Relaxed structures: InAs0.625P0.375/In0.875Ga0.125As0.3125P0.6875 on InP(110)

Each layer is strained to the substrate's lattice, and an alloy is one quasirandom cell.

A superlattice of the two layers (As30Ga4In60P34), relaxed in r2SCAN:
128
Lattice="8.3226 0 0 0 11.77 0 0 0 33.9398" pbc="T T T"
In 8.277 0.004 1.041
In 4.205 0.028 1.05
As 2.104 4.378 1.097
As 6.224 4.387 1.129
In 0.005 5.897 1.103
In 4.163 5.971 1.067
As 2.098 10.28 1.103
P 6.223 10.277 1.052
P 4.18 7.359 3.228
In 6.201 8.893 3.217
As 4.181 1.421 3.257
As 8.304 1.412 3.254
In 2.084 2.938 3.266
In 6.238 2.991 3.334
As 8.308 7.365 3.257
In 2.126 8.839 3.294
As 2.099 4.426 5.408
P 6.221 4.43 5.422
In 8.276 5.889 5.407
In 4.206 5.965 5.389
P 6.229 10.241 5.393
P 2.094 10.251 5.409
In 4.166 11.705 5.398
In 8.319 11.681 5.397
As 4.178 1.42 7.543
As 8.304 1.42 7.539
In 6.235 2.996 7.519
P 4.177 7.357 7.541
In 2.126 8.833 7.519
In 2.085 2.946 7.559
As 8.308 7.365 7.553
In 6.198 8.879 7.558
As 2.103 4.418 9.716
As 6.221 4.41 9.726
In 8.32 5.926 9.724
In 4.166 6.003 9.717
As 2.09 10.249 9.726
P 6.226 10.244 9.723
In 8.271 11.735 9.715
In 4.206 11.756 9.721
As 4.177 1.422 11.895
As 8.303 1.423 11.885
In 2.084 2.945 11.871
In 6.235 2.996 11.933
P 4.176 7.356 11.894
As 8.308 7.364 11.897
In 2.125 8.835 11.937
In 6.197 8.881 11.891
As 2.097 4.406 14.031
P 6.22 4.418 14.041
In 8.278 5.878 14.038
In 4.201 5.953 14.038
P 2.093 10.262 14.046
In 4.163 11.722 14.048
In 8.317 11.696 14.032
P 6.226 10.256 14.051
As 4.183 1.41 16.215
As 8.293 1.4 16.194
In 2.078 2.936 16.193
In 6.237 3.006 16.158
P 4.177 7.366 16.174
As 8.308 7.369 16.174
In 2.124 8.847 16.163
In 6.198 8.88 16.21
P 6.221 4.443 18.259
As 2.088 4.489 18.298
In 4.22 5.995 18.336
P 2.095 10.237 18.296
In 8.296 11.643 18.334
In 8.251 5.949 18.358
P 6.216 10.155 18.445
In 4.179 11.684 18.364
In 6.175 2.973 20.328
P 4.169 1.436 20.384
As 8.316 1.48 20.397
In 2.149 2.946 20.388
P 8.212 7.483 20.391
In 2.098 8.805 20.404
Ga 6.221 8.811 20.438
P 4.266 7.397 20.507
In 8.305 5.94 22.408
P 6.228 10.218 22.38
As 2.201 4.534 22.462
As 6.13 4.492 22.459
Ga 4.193 6.004 22.471
P 2.093 10.303 22.464
In 4.187 11.745 22.455
In 8.296 11.708 22.498
In 2.097 2.897 24.537
P 4.175 7.309 24.47
In 2.151 8.841 24.537
In 6.185 8.853 24.543
P 4.18 1.409 24.566
P 8.305 1.433 24.563
In 6.227 2.925 24.569
As 0 7.387 24.563
As 2.091 4.449 26.649
P 6.225 4.415 26.631
P 2.104 10.266 26.64
In 8.302 11.682 26.631
In 8.258 5.92 26.708
In 4.218 5.963 26.657
P 6.214 10.183 26.745
In 4.179 11.725 26.664
P 4.172 1.435 28.718
As 8.318 1.469 28.739
In 6.18 2.967 28.705
P 8.213 7.484 28.72
In 2.098 8.812 28.733
Ga 6.224 8.822 28.739
In 2.149 2.941 28.756
P 4.268 7.399 28.814
P 6.23 10.207 30.694
As 6.131 4.506 30.815
As 2.2 4.554 30.81
Ga 4.196 6.015 30.796
In 8.303 5.953 30.751
P 2.094 10.295 30.8
In 4.188 11.73 30.778
In 8.298 11.696 30.838
P 4.175 7.303 32.807
P 4.174 1.422 32.866
P 8.314 1.457 32.88
In 2.104 2.907 32.874
In 6.224 2.915 32.903
As 8.321 7.388 32.915
In 2.152 8.829 32.865
In 6.183 8.854 32.863
